Relaxed structures from a DFT study of these cases:
- C in place of one Rh atom in the top plane of the Rh(110) surface
- C in place of one Rh atom 1.2 Å below the Rh(110) surface
- C in place of one Rh atom 4.0 Å below the Rh(110) surface
- C in place of one Rh atom 5.2 Å below the Rh(110) surface

They can include metastable forms, forms that only their symmetry keeps from distorting, and reference structures, such as a clean host or a free molecule. Many lattices were held, and may come from another functional. Learned potentials proposed many of the starting structures, and made any amorphous part.

A slab (1 C and 47 Rh atoms), relaxed in rev-vdW-DF2 with the first 12 atoms held:
48
Lattice="8.0755 0 0 -2.6918 7.6136 0 0 0 22.9" pbc="T T F"
Rh 5.832 0.634 5.5
Rh 1.346 1.903 5.5
Rh 4.935 3.172 5.5
Rh 0.449 4.441 5.5
Rh 4.038 5.71 5.5
Rh -0.449 6.979 5.5
Rh 0 0 6.846
Rh 3.589 1.269 6.846
Rh -0.897 2.538 6.846
Rh 2.692 3.807 6.846
Rh -1.794 5.076 6.846
Rh 1.794 6.345 6.846
Rh 5.831 0.635 8.138
Rh 1.347 1.905 8.136
Rh 4.935 3.169 8.137
Rh 0.45 4.439 8.139
Rh 4.036 5.709 8.134
Rh -0.448 6.979 8.134
Rh 3.589 1.274 9.529
Rh 7.176 2.539 9.531
Rh 2.688 3.805 9.531
Rh 6.278 5.077 9.523
Rh 1.796 6.345 9.532
Rh -2.686 7.606 9.535
Rh 5.837 0.634 10.818
Rh 1.344 1.903 10.821
Rh 4.926 3.18 10.823
Rh 0.439 4.447 10.813
Rh 4.025 5.707 10.794
Rh -0.426 6.987 10.803
Rh 8.063 0.029 12.173
Rh 3.585 1.272 12.17
Rh 7.178 2.535 12.184
Rh 2.698 3.804 12.176
Rh -1.776 5.03 12.202
Rh 1.794 6.348 12.173
Rh 0.474 4.441 13.547
Rh 5.796 0.657 13.572
Rh 1.35 1.93 13.568
Rh 4.927 3.154 13.56
Rh 4.006 5.657 13.59
Rh -0.386 6.963 13.6
C -2.228 6.311 13.733
Rh -0.925 2.633 14.743
Rh 3.579 1.267 14.788
Rh 2.689 3.771 14.79
Rh 1.825 6.331 14.787
Rh 8.013 0.15 14.897

A slab (1 C and 47 Rh atoms), relaxed in rev-vdW-DF2 with the first 12 atoms held:
48
Lattice="8.0755 0 0 -2.6918 7.6136 0 0 0 22.9" pbc="T T F"
Rh 5.832 0.634 5.5
Rh 1.346 1.903 5.5
Rh 4.935 3.172 5.5
Rh 0.449 4.441 5.5
Rh 4.038 5.71 5.5
Rh -0.449 6.979 5.5
Rh 0 0 6.846
Rh 3.589 1.269 6.846
Rh -0.897 2.538 6.846
Rh 2.692 3.807 6.846
Rh -1.794 5.076 6.846
Rh 1.794 6.345 6.846
Rh 5.832 0.635 8.134
Rh 1.35 1.906 8.147
Rh 4.935 3.172 8.135
Rh 0.445 4.439 8.147
Rh 4.038 5.71 8.134
Rh -0.449 6.979 8.137
Rh 0.003 0.006 9.524
Rh 3.58 1.274 9.542
Rh 7.167 2.537 9.537
Rh 2.703 3.808 9.537
Rh -1.785 5.072 9.542
Rh 1.791 6.339 9.524
Rh 5.824 0.634 10.789
Rh 1.347 1.915 10.826
Rh 0.448 4.43 10.826
Rh 4.045 5.711 10.789
Rh -0.449 6.98 10.821
Rh 4.935 3.173 10.868
Rh 0.065 0.028 12.17
Rh 3.593 1.284 12.192
Rh -0.892 2.545 12.197
Rh 2.687 3.8 12.198
Rh 6.277 5.061 12.191
Rh 1.729 6.317 12.17
Rh 5.856 0.561 13.401
Rh 4.014 5.784 13.401
Rh 1.405 1.925 13.637
Rh 0.389 4.421 13.636
Rh -0.448 6.98 13.622
Rh 6.824 2.484 14.741
Rh 3.044 3.863 14.742
Rh 1.843 6.354 14.736
Rh 5.335 7.605 14.736
Rh 3.906 1.458 14.752
Rh 5.964 4.89 14.753
C 4.935 3.174 14.91

A slab (1 C and 47 Rh atoms), relaxed in rev-vdW-DF2 with the first 12 atoms held:
48
Lattice="8.0755 0 0 -2.6918 7.6136 0 0 0 22.9" pbc="T T F"
Rh 5.832 0.634 5.5
Rh 1.346 1.903 5.5
Rh 4.935 3.172 5.5
Rh 0.449 4.441 5.5
Rh 4.038 5.71 5.5
Rh -0.449 6.979 5.5
Rh 0 0 6.846
Rh 3.589 1.269 6.846
Rh -0.897 2.538 6.846
Rh 2.692 3.807 6.846
Rh -1.794 5.076 6.846
Rh 1.794 6.345 6.846
Rh 5.832 0.64 8.145
Rh 1.347 1.906 8.132
Rh 4.937 3.17 8.139
Rh 0.445 4.436 8.131
Rh 4.041 5.699 8.128
Rh -0.446 6.984 8.139
Rh 3.625 1.315 9.549
Rh 2.722 3.783 9.514
Rh 6.27 5.039 9.515
Rh 1.797 6.348 9.535
Rh 5.382 7.61 9.535
Rh 7.124 2.553 9.551
Rh 5.819 0.68 10.814
Rh 1.353 1.889 10.782
Rh 0.453 4.431 10.785
Rh 4.027 5.734 10.781
Rh -0.449 6.98 10.797
Rh 0.004 0.029 12.177
Rh 3.606 1.265 12.158
Rh 7.178 2.527 12.161
Rh 2.642 3.76 12.151
C 4.487 4.446 12.243
Rh -1.726 5.071 12.15
Rh 1.77 6.361 12.173
Rh 1.354 1.909 13.534
Rh -0.456 6.992 13.549
Rh 5.83 0.636 13.557
Rh 4.955 3.119 13.637
Rh 0.445 4.443 13.563
Rh 4.026 5.753 13.695
Rh 0.03 0.021 14.784
Rh 3.54 1.268 14.776
Rh -0.866 2.557 14.777
Rh 2.635 3.793 14.818
Rh -1.726 5.11 14.812
Rh 1.755 6.337 14.777

A slab (1 C and 47 Rh atoms), relaxed in rev-vdW-DF2 with the first 12 atoms held:
48
Lattice="8.0755 0 0 -2.6918 7.6136 0 0 0 22.9" pbc="T T F"
Rh 5.832 0.634 5.5
Rh 1.346 1.903 5.5
Rh 4.935 3.172 5.5
Rh 0.449 4.441 5.5
Rh 4.038 5.71 5.5
Rh -0.449 6.979 5.5
Rh 0 0 6.846
Rh 3.589 1.269 6.846
Rh -0.897 2.538 6.846
Rh 2.692 3.807 6.846
Rh -1.794 5.076 6.846
Rh 1.794 6.345 6.846
Rh 1.352 1.907 8.145
Rh 4.958 3.108 8.132
Rh 0.442 4.444 8.137
Rh 4.024 5.745 8.122
Rh -0.452 6.988 8.141
Rh 5.835 0.63 8.172
Rh 0.005 0.033 9.555
Rh 3.603 1.271 9.571
Rh 7.176 2.534 9.572
Rh 2.645 3.757 9.574
C 4.508 4.378 9.583
Rh -1.729 5.065 9.574
Rh 1.762 6.366 9.558
Rh 5.813 0.693 10.832
Rh -0.459 6.987 10.842
Rh 1.354 1.892 10.855
Rh 0.454 4.437 10.852
Rh 4.023 5.744 10.914
Rh -0.001 0.011 12.197
Rh 3.609 1.307 12.181
Rh 7.142 2.556 12.183
Rh 2.695 3.792 12.229
Rh 6.285 5.059 12.224
Rh 1.784 6.354 12.195
Rh 4.932 3.181 13.52
Rh 5.825 0.649 13.562
Rh 1.336 1.911 13.593
Rh 0.447 4.447 13.598
Rh 4.039 5.708 13.599
Rh -0.449 6.994 13.581
Rh 8.055 0.009 14.79
Rh 3.57 1.277 14.773
Rh 7.165 2.548 14.777
Rh 2.697 3.81 14.801
Rh -1.78 5.087 14.793
Rh 1.801 6.363 14.785

A slab (1 C and 47 Rh atoms), relaxed in rev-vdW-DF2 with the first 12 atoms held:
48
Lattice="8.0755 0 0 -2.6918 7.6136 0 0 0 22.9" pbc="T T F"
Rh 5.832 0.634 5.5
Rh 1.346 1.903 5.5
Rh 4.935 3.172 5.5
Rh 0.449 4.441 5.5
Rh 4.038 5.71 5.5
Rh -0.449 6.979 5.5
Rh 0 0 6.846
Rh 3.589 1.269 6.846
Rh -0.897 2.538 6.846
Rh 2.692 3.807 6.846
Rh -1.794 5.076 6.846
Rh 1.794 6.345 6.846
Rh 5.833 0.639 8.139
Rh 1.369 1.93 8.142
Rh 4.905 3.181 8.143
Rh 0.461 4.422 8.114
Rh 4.036 5.684 8.115
Rh -0.452 6.982 8.139
Rh 8.07 0.001 9.525
Rh 3.57 1.325 9.525
Rh -0.887 2.522 9.516
Rh -1.787 5.065 9.52
Rh 1.783 6.376 9.466
Rh 5.838 0.665 10.808
Rh 1.364 1.903 10.781
Rh 4.93 3.162 10.785
Rh 0.406 4.387 10.801
C 2.272 4.994 10.776
Rh 4.106 5.692 10.794
Rh -0.478 6.997 10.805
Rh -0.001 0.002 12.192
Rh 3.594 1.256 12.154
Rh -0.89 2.535 12.183
Rh 2.72 3.736 12.219
Rh 6.278 5.069 12.194
Rh 1.784 6.364 12.218
Rh 1.335 1.897 13.543
Rh 5.841 0.63 13.562
Rh 4.939 3.166 13.573
Rh 0.442 4.425 13.643
Rh 4.062 5.711 13.601
Rh -0.453 6.969 13.566
Rh 0.004 0.006 14.785
Rh 3.589 1.259 14.76
Rh 7.172 2.524 14.78
Rh 2.699 3.794 14.806
Rh -1.791 5.068 14.781
Rh 1.803 6.339 14.783

A slab (1 C and 47 Rh atoms), relaxed in rev-vdW-DF2 with the first 12 atoms held:
48
Lattice="8.0755 0 0 -2.6918 7.6136 0 0 0 22.9" pbc="T T F"
Rh 5.832 0.634 5.5
Rh 1.346 1.903 5.5
Rh 4.935 3.172 5.5
Rh 0.449 4.441 5.5
Rh 4.038 5.71 5.5
Rh -0.449 6.979 5.5
Rh 0 0 6.846
Rh 3.589 1.269 6.846
Rh -0.897 2.538 6.846
Rh 2.692 3.807 6.846
Rh -1.794 5.076 6.846
Rh 1.794 6.345 6.846
Rh 5.84 0.672 8.157
Rh 1.351 1.894 8.165
Rh 4.944 3.165 8.164
Rh 0.382 4.393 8.217
Rh 4.115 5.714 8.217
Rh -0.48 7.002 8.159
C 2.254 5.04 8.296
Rh 3.568 1.335 9.545
Rh -0.005 0.015 9.567
Rh 7.178 2.537 9.58
Rh -1.795 5.081 9.583
Rh 1.773 6.399 9.629
Rh 5.825 0.655 10.838
Rh 1.374 1.967 10.803
Rh 4.877 3.203 10.811
Rh -0.459 7.003 10.837
Rh 0.466 4.435 10.872
Rh 4.027 5.694 10.863
Rh -0.004 0.025 12.201
Rh 3.58 1.295 12.186
Rh 7.17 2.558 12.202
Rh 2.689 3.824 12.182
Rh 6.271 5.085 12.209
Rh 1.789 6.349 12.226
Rh 1.324 1.922 13.542
Rh 5.825 0.654 13.594
Rh 4.929 3.192 13.586
Rh 0.441 4.455 13.611
Rh 4.047 5.733 13.567
Rh -0.457 6.998 13.59
Rh -0.007 0.021 14.791
Rh 3.573 1.288 14.776
Rh 7.17 2.555 14.789
Rh 2.69 3.821 14.772
Rh -1.8 5.094 14.794
Rh 1.79 6.365 14.798
